Relaxed point defects in BaNb7O9 (P4/mmm)

Each is one defect in a periodic cell, named by the atoms that it adds and removes. Nearby atoms may have rearranged, and its site needn't be the most stable one. Unless it was free, the lattice is the bulk crystal's, which may come from another functional.

One interstitial He atom (Ba5HeNb35O45), relaxed in r2SCAN with the lattice free:
86
Lattice="8.4066 -4.2033 0 4.2033 8.4066 0 0 0 12.4493" pbc="T T T"
O 8.408 -2.097 1.989
O 2.109 -0.002 1.989
O 6.304 -0.001 1.993
O 4.206 2.102 1.993
O 8.407 2.097 1.993
O 2.103 4.201 1.993
O 6.309 4.201 1.993
O 10.503 4.201 1.989
O 4.205 6.297 1.989
O 8.408 6.303 1.993
Nb 6.305 -2.102 2.086
Nb 2.105 2.102 2.086
Nb 6.306 2.1 2.087
Nb 10.508 2.098 2.086
Nb 6.308 6.302 2.086
Nb 8.407 -2.101 4.076
Nb 2.106 -0.001 4.076
O 4.207 -0.002 4.147
Nb 6.306 0 4.082
O 8.408 0 4.147
Nb 4.206 2.1 4.082
Nb 8.406 2.099 4.082
Nb 2.103 4.201 4.082
O 4.205 4.2 4.147
Nb 6.307 4.2 4.082
O 8.406 4.201 4.147
Nb 10.507 4.201 4.076
Nb 4.205 6.3 4.076
Nb 8.408 6.303 4.082
O 4.205 8.405 4.084
Nb 6.303 -2.1 6.217
O 8.408 -2.046 6.217
O 2.16 -0.002 6.217
O 6.299 0 6.217
Nb 2.107 2.103 6.217
O 4.207 2.108 6.217
Nb 6.306 2.1 6.217
O 8.406 2.092 6.217
Nb 10.506 2.096 6.217
O 2.103 4.201 6.217
O 6.314 4.199 6.217
O 10.452 4.201 6.217
O 4.205 6.246 6.217
Nb 6.31 6.299 6.217
O 8.408 6.303 6.217
He 4.205 8.405 6.217
O 4.207 -0.002 8.287
O 8.408 0 8.287
O 4.205 4.2 8.287
O 8.406 4.201 8.287
O 4.205 8.405 8.35
Nb 8.407 -2.101 8.358
Nb 2.106 -0.001 8.358
Nb 6.306 0 8.353
Nb 4.206 2.1 8.353
Nb 8.406 2.099 8.353
Nb 2.103 4.201 8.352
Nb 6.307 4.2 8.353
Nb 10.507 4.201 8.358
Nb 4.205 6.3 8.358
Nb 8.408 6.303 8.352
Nb 6.305 -2.102 10.348
Nb 2.105 2.102 10.348
Nb 6.306 2.1 10.347
Nb 10.508 2.098 10.348
Nb 6.308 6.302 10.348
O 8.408 -2.097 10.445
O 2.11 -0.002 10.445
O 6.304 -0.001 10.441
O 4.206 2.102 10.441
O 8.407 2.097 10.441
O 2.103 4.201 10.441
O 6.309 4.201 10.441
O 10.503 4.201 10.445
O 4.205 6.297 10.445
O 8.408 6.303 10.441
O 6.306 -2.102 12.442
Ba 4.205 -0.001 12.442
Ba 8.407 -0.002 12.442
O 2.105 2.101 12.442
O 6.306 2.1 12.442
O 10.508 2.099 12.442
Ba 4.206 4.201 12.442
Ba 8.408 4.2 12.442
O 6.307 6.301 12.442
Ba 4.205 8.405 12.442

One interstitial C atom (Ba5CNb35O45), relaxed in r2SCAN with the lattice free:
86
Lattice="8.4089 -4.2044 0 4.2044 8.4089 0 0 0 12.4911" pbc="T T T"
O 4.214 -2.101 1.993
O 8.429 -2.097 1.988
O 2.113 0.017 1.988
O 6.316 0.006 1.996
Nb 2.112 2.108 2.014
O 4.203 2.109 1.988
O 8.419 2.114 1.993
O 2.111 4.2 1.988
O 6.322 4.21 1.993
O 10.515 4.211 1.993
O 4.214 6.313 1.996
Nb 6.322 -2.1 2.078
Nb 6.31 2.113 2.078
Nb 10.517 2.103 2.078
Nb 6.32 6.319 2.078
Nb 4.216 -2.098 4.088
Nb 8.314 -2.1 4.089
Nb 2.116 -0.098 4.089
Nb 6.316 0.006 4.089
Nb 10.517 0.111 4.089
Nb 4.319 2.112 4.089
Nb 8.417 2.11 4.088
Nb 6.318 4.212 4.088
Nb 10.519 4.209 4.088
Nb 4.214 6.313 4.089
O 0.008 0.003 4.158
O 4.218 0.005 4.158
O 8.415 0.008 4.158
C 2.112 2.108 4.176
O 4.215 4.214 4.158
O 8.418 4.211 4.164
O 4.216 -2.099 6.23
Nb 6.318 -2.102 6.233
O 6.316 0.006 6.234
Nb 6.314 2.115 6.233
O 8.416 2.111 6.23
Nb 10.515 2.106 6.233
O 6.319 4.213 6.23
O 10.518 4.208 6.23
O 4.214 6.313 6.234
Nb 6.322 6.315 6.233
O 8.409 -2.103 6.251
O 2.119 -0.004 6.251
O 10.514 0.016 6.251
Nb 2.112 2.108 6.328
O 4.224 2.115 6.251
O 0.01 0.005 8.307
O 4.216 0.006 8.307
O 8.417 0.006 8.307
O 4.214 4.212 8.307
O 8.418 4.211 8.295
Nb 4.229 -2.098 8.375
Nb 8.414 -2.098 8.387
Nb 2.114 0.002 8.387
Nb 6.316 0.006 8.383
Nb 4.218 2.111 8.387
Nb 8.403 2.11 8.375
Nb 2.11 4.215 8.387
Nb 6.318 4.226 8.375
Nb 10.519 4.196 8.375
Nb 4.214 6.313 8.383
Nb 6.316 -2.101 10.364
Nb 2.112 2.108 10.354
Nb 6.316 2.113 10.364
Nb 10.516 2.108 10.364
Nb 6.321 6.313 10.364
O 4.219 -2.1 10.465
O 8.417 -2.1 10.471
O 2.116 0.004 10.471
O 6.316 0.006 10.468
O 4.216 2.113 10.471
O 8.414 2.113 10.465
O 2.108 4.213 10.471
O 6.32 4.216 10.465
O 10.517 4.206 10.465
O 4.214 6.313 10.468
O 6.317 -2.092 12.47
Ba 4.236 -0.016 12.456
Ba 8.396 0.028 12.456
O 2.112 2.108 12.481
O 6.315 2.104 12.47
O 10.525 2.107 12.47
Ba 4.236 4.233 12.456
Ba 8.418 4.211 12.477
Ba 12.601 4.188 12.456
O 6.312 6.314 12.47

One interstitial Al atom (AlBa5Nb35O45), relaxed in r2SCAN with the lattice free:
86
Lattice="8.434 -4.217 0 4.217 8.434 0 0 0 12.4927" pbc="T T T"
O 8.436 -2.12 1.97
O 2.1 -0.002 1.97
O 6.327 0.001 2.001
O 4.221 2.106 2.001
O 8.432 2.107 2.001
O 2.11 4.215 2
O 6.326 4.212 2.001
O 10.554 4.216 1.97
O 4.218 6.333 1.97
O 8.435 6.324 2
Nb 6.326 -2.103 2.089
Nb 2.117 2.108 2.089
Nb 6.327 2.107 2.096
Nb 10.537 2.105 2.089
Nb 6.328 6.316 2.089
Nb 8.434 -2.05 4.023
Nb 2.17 -0.001 4.023
Nb 10.483 4.214 4.023
Nb 4.22 6.263 4.023
Nb 6.325 -0.007 4.087
Nb 4.213 2.108 4.087
Nb 8.441 2.105 4.087
Nb 2.11 4.215 4.082
Nb 6.329 4.22 4.086
Nb 8.435 6.324 4.082
O 4.222 -0.001 4.186
O 8.435 0.002 4.186
O 4.219 4.211 4.186
O 8.432 4.214 4.186
O 4.218 8.432 4.354
O 8.441 -2.331 6.239
Nb 6.27 -2.033 6.239
O 1.889 -0.008 6.239
O 6.347 0.011 6.239
Nb 10.466 2.05 6.239
O 4.231 2.087 6.239
Nb 6.327 2.107 6.239
O 8.423 2.126 6.239
Nb 2.188 2.163 6.239
O 2.11 4.215 6.239
O 6.307 4.202 6.239
O 10.764 4.221 6.239
Nb 6.384 6.246 6.239
O 8.435 6.324 6.239
O 4.213 6.544 6.239
Al 4.218 8.432 6.239
O 4.218 8.432 8.123
O 4.222 -0.001 8.291
O 8.435 0.002 8.291
O 4.219 4.211 8.291
O 8.432 4.214 8.291
Nb 6.325 -0.007 8.391
Nb 4.213 2.108 8.391
Nb 8.441 2.105 8.391
Nb 2.11 4.215 8.396
Nb 6.329 4.22 8.391
Nb 8.435 6.324 8.396
Nb 8.434 -2.05 8.454
Nb 2.17 -0.001 8.454
Nb 10.483 4.214 8.454
Nb 4.22 6.263 8.454
Nb 6.326 -2.103 10.388
Nb 2.117 2.108 10.388
Nb 6.327 2.107 10.381
Nb 10.537 2.105 10.388
Nb 6.328 6.316 10.388
O 8.436 -2.12 10.507
O 2.1 -0.002 10.507
O 6.327 0.001 10.476
O 4.221 2.106 10.476
O 8.432 2.107 10.476
O 2.11 4.215 10.477
O 6.326 4.212 10.476
O 10.554 4.216 10.507
O 4.218 6.333 10.507
O 8.435 6.324 10.477
O 6.318 -2.096 12.485
Ba 4.225 -0.001 12.485
Ba 8.435 0.004 12.485
O 2.124 2.116 12.485
O 6.327 2.107 12.485
O 10.53 2.097 12.485
Ba 4.219 4.209 12.485
Ba 8.429 4.214 12.485
O 6.336 6.309 12.485
Ba 4.218 8.432 12.485

One interstitial B atom (BBa5Nb35O45), relaxed in r2SCAN with the lattice free:
86
Lattice="8.4157 -4.2078 0 4.2078 8.4157 0 0 0 12.4952" pbc="T T T"
O 8.418 -2.108 1.997
O 2.104 -0.001 1.997
O 6.312 -0.004 2.01
Nb 2.104 2.1 2.01
O 4.205 2.101 1.997
O 8.418 2.106 2.005
O 2.103 4.201 1.997
O 6.318 4.202 2.005
O 10.513 4.207 2.005
O 4.208 6.308 2.01
O 8.413 6.302 2.005
Nb 6.309 -2.111 2.087
Nb 6.314 2.104 2.087
Nb 10.515 2.103 2.087
Nb 6.315 6.306 2.087
Nb 8.324 -2.11 4.098
Nb 2.107 -0.095 4.098
Nb 6.312 -0.004 4.102
Nb 10.516 0.088 4.098
Nb 4.299 2.103 4.098
Nb 8.409 2.103 4.099
Nb 6.315 4.211 4.099
Nb 10.516 4.198 4.099
Nb 4.208 6.308 4.102
Nb 8.422 6.305 4.099
O 4.215 -0.011 4.167
O 8.409 0.004 4.167
B 2.104 2.1 4.182
O 4.215 4.211 4.167
O 8.415 4.204 4.174
O 12.616 4.197 4.167
O 6.312 -0.004 6.248
O 8.417 2.105 6.243
O 6.316 4.203 6.243
O 10.515 4.205 6.243
O 4.208 6.308 6.248
O 8.414 6.303 6.243
Nb 6.305 -2.113 6.251
O 8.401 -2.114 6.268
O 2.11 -0.018 6.268
O 10.513 0.011 6.268
Nb 2.104 2.1 6.346
O 4.222 2.106 6.268
Nb 6.318 2.106 6.251
Nb 10.514 2.107 6.251
Nb 6.317 6.302 6.251
O 4.21 -0.004 8.323
O 8.414 -0.003 8.323
O 4.208 4.206 8.323
O 8.415 4.204 8.311
O 4.207 8.41 8.323
Nb 4.22 -2.108 8.388
Nb 8.409 -2.11 8.403
Nb 2.106 -0.011 8.403
Nb 6.312 -0.004 8.396
Nb 10.517 0.003 8.403
Nb 4.215 2.103 8.403
Nb 8.403 2.101 8.388
Nb 6.312 4.217 8.388
Nb 10.519 4.192 8.388
Nb 4.208 6.308 8.396
Nb 6.31 -2.111 10.379
Nb 2.104 2.1 10.364
Nb 6.313 2.104 10.379
Nb 10.515 2.102 10.379
Nb 6.316 6.307 10.379
O 8.413 -2.11 10.485
O 2.107 -0.006 10.485
O 6.312 -0.004 10.481
O 10.517 -0.001 10.485
O 4.21 2.103 10.485
O 8.412 2.106 10.478
O 6.317 4.207 10.478
O 10.514 4.201 10.478
O 4.208 6.308 10.481
O 8.419 6.303 10.478
O 6.309 -2.101 12.486
Ba 4.227 -0.021 12.471
Ba 8.396 0.014 12.471
O 2.104 2.1 12.469
O 6.314 2.094 12.486
O 10.526 2.103 12.486
Ba 4.225 4.224 12.471
Ba 8.415 4.204 12.486
Ba 12.606 4.185 12.471
O 6.305 6.306 12.486

One interstitial P atom (Ba5Nb35O45P, net moment 0.6 μB), relaxed in r2SCAN with the lattice free:
86
Lattice="8.4398 -4.2199 0 4.2199 8.4398 0 0 0 12.5454" pbc="T T T"
Nb 2.11 2.106 1.899
O 8.401 -2.123 1.974
O 2.119 -0.042 1.974
O 6.33 -0.004 2.013
O 10.54 0.035 1.974
O 4.258 2.116 1.974
O 8.439 2.131 2.012
O 6.355 4.217 2.012
O 10.525 4.216 2.012
O 4.22 6.326 2.013
O 8.44 6.301 2.012
Nb 6.328 -2.125 2.073
Nb 6.332 2.118 2.073
Nb 10.538 2.108 2.073
Nb 6.341 6.324 2.073
Nb 4.243 -2.122 4.116
Nb 8.206 -2.123 4.085
Nb 2.12 -0.237 4.085
Nb 6.33 -0.004 4.117
Nb 10.54 0.23 4.085
Nb 4.454 2.116 4.085
Nb 8.416 2.115 4.116
Nb 6.338 4.239 4.116
Nb 10.541 4.193 4.116
Nb 4.22 6.326 4.117
O 4.236 -0.022 4.166
O 8.423 0.014 4.166
O 4.238 4.233 4.166
O 8.44 4.216 4.2
O 12.642 4.2 4.166
P 2.11 2.106 4.271
Nb 6.337 -2.117 6.296
O 8.414 -2.125 6.324
O 2.121 -0.029 6.324
O 6.33 -0.004 6.284
O 10.538 0.022 6.324
O 4.245 2.117 6.324
Nb 6.323 2.11 6.296
O 8.434 2.116 6.272
Nb 10.546 2.099 6.296
O 6.339 4.222 6.272
O 10.54 4.21 6.272
O 4.22 6.326 6.284
Nb 6.333 6.333 6.296
O 8.445 6.316 6.272
Nb 2.11 2.106 6.584
Nb 4.239 -2.118 8.422
Nb 8.41 -2.117 8.445
Nb 2.113 -0.033 8.445
O 4.227 -0.01 8.383
Nb 6.33 -0.004 8.439
O 8.433 0.002 8.383
Nb 10.546 0.026 8.445
Nb 4.249 2.11 8.445
Nb 8.42 2.111 8.422
O 4.226 4.223 8.383
Nb 6.335 4.236 8.422
O 8.44 4.216 8.354
Nb 10.545 4.197 8.422
Nb 4.22 6.326 8.439
O 4.214 8.429 8.383
Nb 6.326 -2.12 10.42
Nb 2.11 2.106 10.38
Nb 6.333 2.113 10.42
Nb 10.543 2.11 10.42
Nb 6.336 6.323 10.42
O 8.436 -2.119 10.529
O 2.115 -0.008 10.529
O 6.33 -0.004 10.525
O 10.544 0 10.529
O 4.224 2.112 10.529
O 8.434 2.116 10.514
O 6.339 4.222 10.514
O 10.54 4.211 10.514
O 4.22 6.326 10.525
O 8.445 6.317 10.514
O 6.31 -2.108 12.523
Ba 4.257 -0.037 12.513
Ba 8.402 0.03 12.513
O 2.11 2.106 12.496
O 6.349 2.1 12.523
O 10.555 2.126 12.523
Ba 8.44 4.216 12.524
Ba 12.626 4.179 12.513
Ba 4.254 4.253 12.513
O 6.324 6.306 12.523

One interstitial Co atom (Ba5CoNb35O45, net moment 2.3 μB), relaxed in r2SCAN with the lattice free:
86
Lattice="8.4197 -4.2099 0 4.2099 8.4197 0 0 0 12.4757" pbc="T T T"
O 4.218 -2.1 1.994
O 8.428 -2.098 1.978
O 2.115 0.004 1.978
O 6.323 0.007 1.995
O 4.22 2.11 1.995
O 8.425 2.109 1.995
O 2.113 4.214 1.994
O 6.323 4.212 1.995
O 10.531 4.215 1.978
O 4.217 6.317 1.978
Nb 6.321 -2.095 2.086
Nb 2.118 2.112 2.086
Nb 6.323 2.11 2.09
Nb 10.527 2.107 2.086
Nb 6.325 6.314 2.086
Nb 8.425 -2.072 4.049
Nb 2.141 0.007 4.049
Nb 10.504 4.212 4.049
Nb 4.22 6.291 4.049
Nb 4.218 -2.1 4.078
O 0.008 0.005 4.114
Nb 6.321 0.003 4.082
Nb 4.217 2.111 4.082
Nb 8.429 2.108 4.082
Nb 2.113 4.214 4.078
Nb 6.324 4.216 4.082
O 4.223 0.005 4.159
O 8.427 0.009 4.159
O 4.218 4.21 4.159
O 8.423 4.214 4.159
O 4.218 -2.1 6.227
Nb 6.295 -2.062 6.227
O 8.431 -2.082 6.227
Co 0.008 0.005 6.227
O 2.132 0.001 6.227
O 6.323 0.012 6.227
Nb 2.151 2.137 6.227
O 4.226 2.109 6.227
Nb 6.323 2.11 6.227
O 8.42 2.11 6.227
Nb 10.494 2.082 6.227
O 2.113 4.214 6.227
O 6.322 4.207 6.227
O 10.514 4.218 6.227
O 4.214 6.301 6.227
Nb 6.35 6.281 6.227
O 0.008 0.005 8.34
O 4.223 0.005 8.295
O 8.427 0.009 8.295
O 4.218 4.21 8.295
O 8.423 4.214 8.295
Nb 4.218 -2.1 8.375
Nb 8.425 -2.072 8.405
Nb 2.141 0.007 8.405
Nb 6.321 0.003 8.372
Nb 4.217 2.111 8.372
Nb 8.429 2.108 8.372
Nb 2.113 4.214 8.375
Nb 6.324 4.216 8.372
Nb 10.504 4.212 8.405
Nb 4.22 6.291 8.405
Nb 6.321 -2.095 10.368
Nb 2.118 2.112 10.368
Nb 6.323 2.11 10.363
Nb 10.527 2.107 10.368
Nb 6.325 6.314 10.368
O 4.218 -2.1 10.459
O 8.428 -2.098 10.476
O 2.115 0.004 10.476
O 6.323 0.007 10.458
O 4.22 2.11 10.458
O 8.425 2.109 10.458
O 2.113 4.214 10.459
O 6.323 4.212 10.458
O 10.531 4.215 10.476
O 4.217 6.317 10.476
O 6.317 -2.09 12.465
Ba 0.008 0.005 12.465
Ba 4.221 0.006 12.465
Ba 8.427 0.007 12.465
O 2.123 2.115 12.465
O 6.323 2.11 12.465
O 10.523 2.104 12.465
Ba 4.219 4.212 12.465
Ba 8.425 4.214 12.465
O 6.329 6.309 12.465

One interstitial S atom (Ba5Nb35O45S, net moment 0.9 μB), relaxed in r2SCAN with the lattice free:
86
Lattice="8.4388 -4.2194 0 4.2194 8.4388 0 0 0 12.5402" pbc="T T T"
Nb 2.11 2.106 1.855
O 8.406 -2.124 1.979
O 2.12 -0.036 1.979
O 6.329 -0.004 2.012
O 10.538 0.029 1.979
O 4.252 2.116 1.979
O 8.435 2.131 2.009
O 6.354 4.219 2.009
O 10.523 4.212 2.009
O 4.219 6.326 2.012
O 8.442 6.3 2.009
Nb 6.333 -2.13 2.074
Nb 6.324 2.122 2.074
Nb 10.532 2.102 2.074
Nb 6.345 6.33 2.074
Nb 4.245 -2.118 4.114
Nb 8.181 -2.125 4.101
Nb 2.121 -0.261 4.101
Nb 6.329 -0.004 4.113
Nb 10.537 0.254 4.101
Nb 4.476 2.118 4.101
Nb 8.413 2.111 4.114
Nb 6.333 4.242 4.114
Nb 10.544 4.19 4.114
Nb 4.219 6.326 4.113
O 4.232 -0.013 4.168
O 8.426 0.006 4.168
O 4.229 4.228 4.168
O 8.439 4.216 4.2
O 12.649 4.203 4.168
S 2.11 2.106 4.266
Nb 6.336 -2.115 6.298
O 8.42 -2.125 6.31
O 2.121 -0.022 6.31
O 6.329 -0.004 6.281
O 10.536 0.015 6.31
O 4.238 2.118 6.31
Nb 6.322 2.108 6.298
O 8.431 2.116 6.271
Nb 10.547 2.099 6.298
O 6.339 4.223 6.271
O 10.538 4.208 6.271
O 4.219 6.326 6.281
Nb 6.331 6.332 6.298
O 8.446 6.315 6.271
Nb 2.11 2.106 6.61
Nb 4.239 -2.119 8.42
Nb 8.405 -2.117 8.432
Nb 2.113 -0.037 8.432
O 4.227 -0.01 8.379
Nb 6.329 -0.004 8.436
O 8.431 0.003 8.379
Nb 10.545 0.03 8.432
Nb 4.253 2.11 8.432
Nb 8.419 2.112 8.42
O 4.226 4.224 8.379
Nb 6.334 4.235 8.42
O 8.439 4.216 8.355
Nb 10.543 4.196 8.42
Nb 4.219 6.326 8.436
O 4.213 8.427 8.379
Nb 6.329 -2.121 10.415
Nb 2.11 2.106 10.36
Nb 6.329 2.114 10.415
Nb 10.54 2.106 10.415
Nb 6.337 6.326 10.415
O 8.436 -2.12 10.518
O 2.116 -0.006 10.518
O 6.329 -0.004 10.521
O 10.542 -0.001 10.518
O 4.221 2.112 10.518
O 8.431 2.115 10.513
O 6.338 4.224 10.513
O 10.539 4.208 10.513
O 4.219 6.326 10.521
O 8.446 6.317 10.513
O 6.316 -2.105 12.518
Ba 4.269 -0.048 12.504
Ba 8.389 0.041 12.504
O 2.11 2.106 12.494
O 6.341 2.098 12.518
O 10.556 2.119 12.518
Ba 8.439 4.216 12.517
Ba 12.614 4.167 12.504
Ba 4.263 4.265 12.504
O 6.321 6.313 12.518

One interstitial N atom (Ba5NNb35O45, net moment 0.6 μB), relaxed in r2SCAN with the lattice free:
86
Lattice="8.4088 -4.2044 0 4.2044 8.4088 0 0 0 12.4819" pbc="T T T"
O 2.102 2.099 0.016
Ba 8.409 4.201 0.001
O 8.407 -2.109 1.996
O 2.106 -0.005 1.996
O 6.306 -0.004 2.006
O 10.507 -0.002 1.996
Nb 2.102 2.099 1.984
O 4.206 2.102 1.996
O 8.406 2.107 2.002
O 6.315 4.203 2.002
O 10.503 4.198 2.002
O 4.204 6.303 2.006
O 8.411 6.295 2.002
Nb 6.322 -2.112 2.088
Nb 6.291 2.105 2.088
Nb 10.504 2.083 2.088
Nb 6.313 6.319 2.088
Nb 8.273 -2.112 4.098
Nb 2.108 -0.139 4.098
Nb 6.306 -0.004 4.1
Nb 10.504 0.132 4.098
Nb 4.34 2.105 4.098
Nb 8.407 2.098 4.095
Nb 6.305 4.202 4.095
Nb 10.512 4.199 4.095
Nb 4.204 6.303 4.1
Nb 8.41 6.304 4.095
O 4.204 0.001 4.169
O 8.408 -0.009 4.169
N 2.102 2.099 4.166
O 4.199 4.201 4.169
O 8.409 4.201 4.178
O 4.209 8.405 4.169
Nb 6.317 -2.112 6.237
O 6.306 -0.004 6.242
Nb 6.296 2.105 6.237
O 8.402 2.101 6.236
Nb 10.505 2.088 6.237
O 6.309 4.207 6.236
O 10.509 4.194 6.236
O 4.204 6.303 6.242
Nb 6.312 6.314 6.237
O 8.415 6.301 6.236
O 8.406 -2.113 6.25
O 2.109 -0.006 6.25
O 10.504 -0.001 6.25
O 4.206 2.105 6.25
Nb 2.102 2.099 6.379
O 4.206 -0.005 8.312
O 8.406 -0.002 8.312
O 4.206 4.203 8.312
O 8.409 4.201 8.301
O 4.203 8.403 8.312
Nb 4.22 -2.109 8.38
Nb 8.408 -2.108 8.382
Nb 2.104 -0.004 8.382
Nb 6.306 -0.004 8.387
Nb 4.205 2.1 8.382
Nb 8.392 2.102 8.38
Nb 2.1 4.202 8.382
Nb 6.31 4.217 8.38
Nb 10.507 4.185 8.38
Nb 4.204 6.303 8.387
Nb 2.102 2.099 10.348
Nb 6.307 -2.111 10.369
Nb 6.305 2.104 10.369
Nb 10.505 2.098 10.369
Nb 6.312 6.304 10.369
O 8.407 -2.111 10.47
O 2.107 -0.005 10.47
O 6.306 -0.004 10.472
O 10.506 -0.002 10.47
O 4.206 2.104 10.47
O 8.402 2.102 10.471
O 6.31 4.208 10.471
O 10.507 4.194 10.471
O 4.204 6.303 10.472
O 8.415 6.3 10.471
O 6.311 -2.1 12.468
Ba 4.235 -0.034 12.462
Ba 8.378 0.027 12.462
O 6.302 2.093 12.468
O 10.516 2.094 12.468
Ba 4.235 4.232 12.462
Ba 12.583 4.17 12.462
O 6.301 6.307 12.468

One interstitial F atom (Ba5FNb35O45), relaxed in r2SCAN with the lattice free:
86
Lattice="8.3857 -4.2034 -0.0089 4.1913 8.4037 0.02 0.0012 0.0288 12.498" pbc="T T T"
O 6.298 -2.137 -0.003
Ba 4.206 -0.024 0.038
O 6.372 2.05 0.011
O 2.124 2.067 0.009
O 10.412 2.054 0.011
O 6.272 6.276 0.029
Ba 4.204 4.174 0.054
Ba 4.19 8.368 0.064
O 8.413 -2.105 2.029
O 2.117 -0.01 2.033
F 8.417 0.718 2.004
O 4.253 2.083 2.047
Nb 6.3 -2.115 2.117
O 6.108 -0.042 2.055
Nb 2.137 2.108 2.125
Nb 6.417 2.062 2.099
Nb 10.359 2.073 2.099
O 2.322 4.169 2.069
O 6.158 4.209 2.066
O 10.599 4.21 2.063
O 4.152 6.343 2.059
Nb 6.265 6.275 2.143
O 8.372 6.253 2.059
O 8.381 2.89 2.167
Nb 8.401 -2.102 4.11
Nb 2.107 -0.002 4.114
Nb 6.304 -0.015 4.123
Nb 4.222 2.078 4.112
Nb 8.391 2.085 4.098
Nb 2.107 4.19 4.134
Nb 6.288 4.225 4.143
Nb 10.487 4.225 4.138
Nb 4.186 6.294 4.123
Nb 8.381 6.275 4.142
O 4.201 -0.017 4.215
O 4.2 4.19 4.234
O 4.202 8.401 4.223
O 8.397 -0.022 4.349
O 8.389 4.218 4.347
O 8.393 2.112 6.249
Nb 6.298 -2.111 6.273
O 8.398 -2.127 6.259
O 2.105 -0.009 6.261
O 6.279 -0.011 6.267
Nb 2.114 2.09 6.271
O 4.205 2.09 6.27
Nb 6.299 2.092 6.273
Nb 10.488 2.094 6.271
O 2.129 4.192 6.276
O 6.274 4.194 6.285
O 10.504 4.193 6.282
O 4.196 6.305 6.281
Nb 6.285 6.295 6.282
O 8.389 6.309 6.289
O 4.2 -0.008 8.329
O 8.395 -0.012 8.328
O 4.201 4.194 8.342
O 8.391 4.194 8.336
O 4.2 8.392 8.349
Nb 8.397 -2.114 8.385
Nb 2.106 -0.012 8.397
Nb 6.297 -0.013 8.391
Nb 4.203 2.092 8.401
Nb 8.392 2.093 8.384
Nb 2.106 4.191 8.401
Nb 6.295 4.195 8.411
Nb 10.488 4.189 8.404
Nb 4.2 6.297 8.416
Nb 8.387 6.294 8.411
Nb 6.285 -2.124 10.38
Nb 2.126 2.076 10.396
Nb 6.304 2.094 10.401
Nb 10.483 2.092 10.403
Nb 6.285 6.297 10.421
O 8.398 -2.152 10.462
O 2.108 -0.014 10.488
O 6.289 -0.017 10.475
O 4.211 2.083 10.499
O 8.393 2.086 10.465
O 2.116 4.185 10.485
O 6.293 4.194 10.501
O 10.485 4.187 10.497
O 4.193 6.294 10.512
O 8.385 6.3 10.5
Ba 8.394 -0.117 12.276
Ba 8.389 4.248 12.486

One interstitial Cl atom (Ba5ClNb35O45), relaxed in r2SCAN with the lattice free:
86
Lattice="8.4028 -4.2074 0.0115 4.2008 8.4137 -0.0237 -0.0004 -0.0348 12.5539" pbc="T T T"
Ba 8.396 -4.2 0.05
O 6.312 -2.098 0.012
Ba 8.402 0.003 0.032
Ba 8.389 4.213 0.024
Cl 4.191 3.527 1.965
O 10.468 4.199 2.037
O 4.177 6.373 2.038
O 8.423 -2.182 2.07
Nb 6.318 -2.1 2.144
O 4.219 -2.047 2.07
O 1.973 -0.038 2.067
O 6.466 -0.035 2.073
O 10.165 0.023 2.102
Nb 2.166 2.061 2.093
Nb 6.234 2.085 2.094
O 8.364 2.114 2.061
Nb 10.472 2.067 2.121
O 6.616 4.248 2.089
Nb 6.292 6.294 2.11
O 4.213 1.184 2.189
Nb 8.401 -2.127 4.14
Nb 2.094 -0.038 4.147
Nb 4.198 2.074 4.113
Nb 8.386 2.1 4.131
Nb 6.302 4.216 4.149
Nb 10.495 4.197 4.117
Nb 4.187 6.276 4.117
Nb 4.212 -2.097 4.152
Nb 6.307 -0.035 4.155
Nb 10.484 0.002 4.16
O 8.405 4.204 4.245
O 12.594 4.183 4.22
O 8.392 -0.013 4.267
O 4.198 -0.043 4.387
O 4.194 4.215 4.473
Nb 6.308 -2.117 6.298
O 8.401 -2.126 6.295
O 2.079 -0.013 6.292
O 6.32 -0.014 6.299
O 10.458 -0.012 6.296
Nb 2.097 2.088 6.287
O 4.196 2.066 6.266
Nb 6.293 2.09 6.289
O 8.393 2.098 6.285
Nb 10.487 2.095 6.29
O 6.331 4.195 6.285
O 10.495 4.196 6.271
O 4.192 6.335 6.269
Nb 6.297 6.299 6.289
O 8.402 6.289 6.281
O 8.4 4.198 8.341
O 8.396 -4.209 8.361
Nb 4.205 -2.11 8.424
Nb 8.394 -2.116 8.429
Nb 2.097 0 8.411
O 4.199 -0.01 8.352
Nb 6.299 -0.012 8.425
O 8.394 -0.01 8.356
Nb 10.492 -0.005 8.411
Nb 4.197 2.091 8.4
Nb 8.393 2.095 8.409
O 4.195 4.201 8.364
Nb 6.301 4.205 8.399
Nb 10.495 4.208 8.404
Nb 4.192 6.311 8.384
Nb 6.306 -2.118 10.448
Nb 2.08 2.073 10.421
Nb 6.308 2.07 10.421
Nb 10.456 2.13 10.404
Nb 6.332 6.332 10.387
O 4.193 6.392 10.448
O 4.209 -2.112 10.518
O 8.396 -2.121 10.526
O 2.105 -0.007 10.509
O 6.304 -0.018 10.518
O 10.456 -0.002 10.487
O 4.195 2.089 10.482
O 8.389 2.103 10.509
O 6.334 4.204 10.475
O 10.485 4.206 10.501
Ba 4.195 4.336 11.994
Ba 4.202 -0.065 12.528
O 2.099 2.049 12.539
O 6.293 2.059 12.539
O 10.487 2.074 12.535
O 6.292 6.28 12.522
